Relaxed surfaces of BaTiV2O8 (P-3m1)

Miller indices refer to the conventional cell with roughly a = 5.6 Å, c = 7.2 Å. A slab's termination, or an adsorbate's site, needn't be the most stable one. Unless it was free, the lattice is the bulk crystal's, which may come from another functional.

A (10-12) slab (3 Ba, 24 O, 3 Ti and 6 V atoms), relaxed in r2SCAN with the first 14 atoms held:
36
Lattice="5.5053 0 0 0 11.8976 0 0 0 24.9733" pbc="T T F"
O 0 6.926 9.507
O 2.753 5.406 10.126
O 0 1.609 10.259
O 1.425 8.88 10.749
O 4.08 8.88 10.749
V 0 7.91 10.825
Ba 0 4.255 11.242
Ti 2.753 10.204 11.242
V 0 0.6 11.659
O 1.425 11.528 11.735
O 4.08 11.528 11.735
O 0 6.901 12.225
O 2.753 3.105 12.358
O 0 1.584 12.977
O 2.752 10.529 6.869
O 2.752 5.535 7.487
O 1.34 0.863 7.824
O 4.167 0.862 7.825
V 2.752 11.737 7.953
Ti 5.504 2.029 8.464
Ba 2.752 7.842 8.544
O 1.294 3.45 8.719
O 4.209 3.448 8.719
V 2.752 4.444 8.734
O 2.752 10.856 9.465
O 2.752 9.551 13.019
V 2.752 4.067 13.75
O 1.295 5.061 13.764
O 4.21 5.063 13.766
Ba 2.752 0.671 13.938
Ti 5.504 6.481 14.019
V 2.752 8.67 14.531
O 1.34 7.647 14.661
O 4.168 7.649 14.659
O 2.751 2.976 14.997
O 2.752 9.878 15.615

A (10-12) slab with OH added as an adsorbate (3 Ba, 1 H, 25 O, 3 Ti and 6 V atoms, net moment 1 μB), relaxed in r2SCAN with the first 11 atoms held:
38
Lattice="5.5053 0 0 0 11.8976 0 0 0 24.9733" pbc="T T F"
O 2.752 10.529 6.864
O 2.752 5.535 7.482
O 1.34 0.863 7.819
O 4.167 0.862 7.82
V 2.752 11.737 7.947
Ti 5.504 2.029 8.459
Ba 2.752 7.842 8.539
O 1.294 3.45 8.714
O 4.209 3.448 8.713
V 2.752 4.444 8.729
O 2.752 10.856 9.459
O 0.049 6.942 9.466
O 2.809 5.385 10.121
O 0.016 1.588 10.29
O 1.447 8.913 10.644
O 4.144 8.938 10.58
V 0.032 7.951 10.78
Ba 5.303 4.365 11.173
Ti 2.798 10.202 11.2
V 0.049 0.572 11.714
O 1.463 11.505 11.845
O 4.141 11.507 11.825
O 5.499 7.005 12.21
O 2.829 3.116 12.394
O 2.858 9.388 12.901
O 0.041 1.505 13.079
O 1.186 5.024 13.642
O 4.067 5.253 13.587
V 2.754 4.139 13.72
Ba 2.818 0.735 13.975
Ti 5.435 6.608 14.129
V 2.743 8.763 14.493
O 1.321 7.768 14.59
O 4.147 7.753 14.788
O 2.895 3.13 15.028
O 2.677 10.11 15.418
H 5.299 4.596 15.594
O 0.343 5.396 15.64

A (10-12) slab with O added as an adsorbate (3 Ba, 25 O, 3 Ti and 6 V atoms), relaxed in r2SCAN with the first 11 atoms held:
37
Lattice="5.5053 0 0 0 11.8976 0 0 0 24.9733" pbc="T T F"
O 2.752 10.529 6.864
O 2.752 5.535 7.482
O 1.34 0.863 7.819
O 4.167 0.862 7.82
V 2.752 11.737 7.947
Ti 5.504 2.029 8.459
Ba 2.752 7.842 8.539
O 1.294 3.45 8.714
O 4.209 3.448 8.713
V 2.752 4.444 8.729
O 2.752 10.856 9.459
O 5.484 7.056 9.333
O 2.695 5.391 10.116
O 0.005 1.537 10.285
O 4.086 8.937 10.618
O 1.383 8.957 10.579
V 5.495 7.981 10.698
Ti 2.734 10.243 11.198
Ba 0.2 4.232 11.308
V 5.489 0.552 11.724
O 1.401 11.482 11.878
O 4.067 11.489 11.874
O 0.032 6.954 12.108
O 2.682 3.194 12.456
O 2.718 9.277 12.862
O 5.491 1.548 13.032
O 4.268 5.136 13.726
V 2.775 4.187 13.814
O 1.329 5.189 13.785
Ti 5.502 6.592 13.934
Ba 2.741 0.761 14.078
V 2.737 8.764 14.458
O 4.129 7.692 14.61
O 1.353 7.715 14.662
O 2.79 3.134 15.088
O 2.03 10.246 15.355
O 3.494 10.227 15.352

A (10-12) slab with O added as an adsorbate (3 Ba, 25 O, 3 Ti and 6 V atoms), relaxed in r2SCAN with the first 11 atoms held:
37
Lattice="5.5053 0 0 0 11.8976 0 0 0 24.9733" pbc="T T F"
O 2.752 10.529 6.864
O 2.752 5.535 7.482
O 1.34 0.863 7.819
O 4.167 0.862 7.82
V 2.752 11.737 7.947
Ti 5.504 2.029 8.459
Ba 2.752 7.842 8.539
O 1.294 3.45 8.714
O 4.209 3.448 8.713
V 2.752 4.444 8.729
O 2.752 10.856 9.459
O 0.023 6.932 9.467
O 2.764 5.377 10.127
O 0.012 1.599 10.289
O 1.424 8.918 10.627
O 4.118 8.926 10.595
V 0.012 7.951 10.779
Ba 5.457 4.398 11.114
Ti 2.766 10.204 11.204
V 0.015 0.574 11.712
O 4.103 11.52 11.804
O 1.424 11.494 11.852
O 0.008 6.999 12.2
O 2.569 3.148 12.448
O 2.859 9.398 12.904
O 5.481 1.497 13.078
O 4.162 5.155 13.458
V 2.81 4.116 13.783
Ba 2.787 0.694 13.994
O 1.306 5.189 13.956
Ti 5.277 6.674 14.13
O 1.048 8.06 14.522
V 2.593 8.8 14.492
O 3.866 7.598 14.831
O 3.043 3.08 15.034
O 0.682 5.445 15.224
O 2.641 10.157 15.409

A (10-12) slab with O added as an adsorbate (3 Ba, 25 O, 3 Ti and 6 V atoms, net moment 2 μB), relaxed in r2SCAN with the first 11 atoms held:
37
Lattice="5.5053 0 0 0 11.8976 0 0 0 24.9733" pbc="T T F"
O 2.752 10.529 6.864
O 2.752 5.535 7.482
O 1.34 0.863 7.819
O 4.167 0.862 7.82
V 2.752 11.737 7.947
Ti 5.504 2.029 8.459
Ba 2.752 7.842 8.539
O 1.294 3.45 8.714
O 4.209 3.448 8.713
V 2.752 4.444 8.729
O 2.752 10.856 9.459
O 5.475 6.953 9.44
O 2.707 5.382 10.124
O 5.494 1.576 10.289
O 4.065 8.91 10.626
O 1.365 8.953 10.565
V 5.485 7.961 10.754
Ba 0.148 4.354 11.182
Ti 2.72 10.206 11.2
V 5.475 0.563 11.715
O 1.389 11.504 11.846
O 4.066 11.487 11.847
O 0.032 7.014 12.187
O 2.629 3.127 12.417
O 2.685 9.342 12.882
O 5.46 1.507 13.068
O 4.246 5.104 13.568
V 2.761 4.14 13.747
O 1.375 5.229 13.701
Ba 2.724 0.747 13.993
Ti 5.497 6.646 14.095
V 2.713 8.767 14.494
O 4.098 7.717 14.682
O 1.268 7.82 14.758
O 2.784 3.119 15.038
O 5.439 5.198 15.406
O 2.773 10.134 15.39

A (10-12) slab (3 Ba, 24 O, 3 Ti and 6 V atoms), relaxed in r2SCAN with the first 11 atoms held:
36
Lattice="5.5053 0 0 0 11.8976 0 0 0 24.9733" pbc="T T F"
O 2.752 10.529 6.864
O 2.752 5.535 7.482
O 1.34 0.863 7.819
O 4.167 0.862 7.82
V 2.752 11.737 7.947
Ti 5.504 2.029 8.459
Ba 2.752 7.842 8.539
O 1.294 3.45 8.714
O 4.209 3.448 8.713
V 2.752 4.444 8.729
O 2.752 10.856 9.459
O 5.482 7.013 9.36
O 2.692 5.386 10.122
O 0.003 1.559 10.293
O 4.097 8.94 10.588
O 1.378 8.95 10.556
V 5.493 7.979 10.697
Ti 2.729 10.218 11.22
Ba 0.203 4.266 11.265
V 5.481 0.561 11.723
O 1.386 11.488 11.877
O 4.058 11.508 11.87
O 0.022 6.983 12.135
O 2.639 3.21 12.47
O 2.736 9.273 12.82
O 5.479 1.541 13.052
O 4.261 5.14 13.72
V 2.766 4.203 13.827
O 1.337 5.234 13.832
Ti 5.493 6.603 13.947
Ba 2.723 0.805 14.017
V 2.729 8.712 14.458
O 4.125 7.687 14.677
O 1.275 7.789 14.69
O 2.795 3.138 15.092
O 2.767 10.105 15.322

A (10-12) slab with O2H added as an adsorbate (3 Ba, 1 H, 26 O, 3 Ti and 6 V atoms, net moment 1 μB), relaxed in r2SCAN with the first 11 atoms held:
39
Lattice="5.5053 0 0 0 11.8976 0 0 0 24.9733" pbc="T T F"
O 2.752 10.529 6.864
O 2.752 5.535 7.482
O 1.34 0.863 7.819
O 4.167 0.862 7.82
V 2.752 11.737 7.947
Ti 5.504 2.029 8.459
Ba 2.752 7.842 8.539
O 1.294 3.45 8.714
O 4.209 3.448 8.713
V 2.752 4.444 8.729
O 2.752 10.856 9.459
O 0.025 6.935 9.477
O 2.785 5.379 10.124
O 0.019 1.567 10.293
O 4.159 8.996 10.514
O 1.448 8.918 10.603
V 0.018 7.993 10.753
Ba 5.42 4.39 11.141
Ti 2.788 10.209 11.208
V 0.027 0.563 11.725
O 1.428 11.471 11.868
O 4.099 11.525 11.869
O 5.437 7.112 12.225
O 2.911 3.084 12.407
O 2.864 9.271 12.835
O 0.062 1.509 13.079
O 1.352 5.182 13.369
V 2.761 4.21 13.637
O 4.208 5.187 13.645
Ba 2.752 0.82 13.979
Ti 0.015 6.576 14.051
V 2.808 8.704 14.458
O 1.4 7.698 14.645
O 4.23 7.719 14.753
O 2.581 3.275 15.05
O 2.757 10.083 15.338
O 0.348 5.191 15.735
H 1.918 4.28 16.107
O 1.548 5.223 16.29
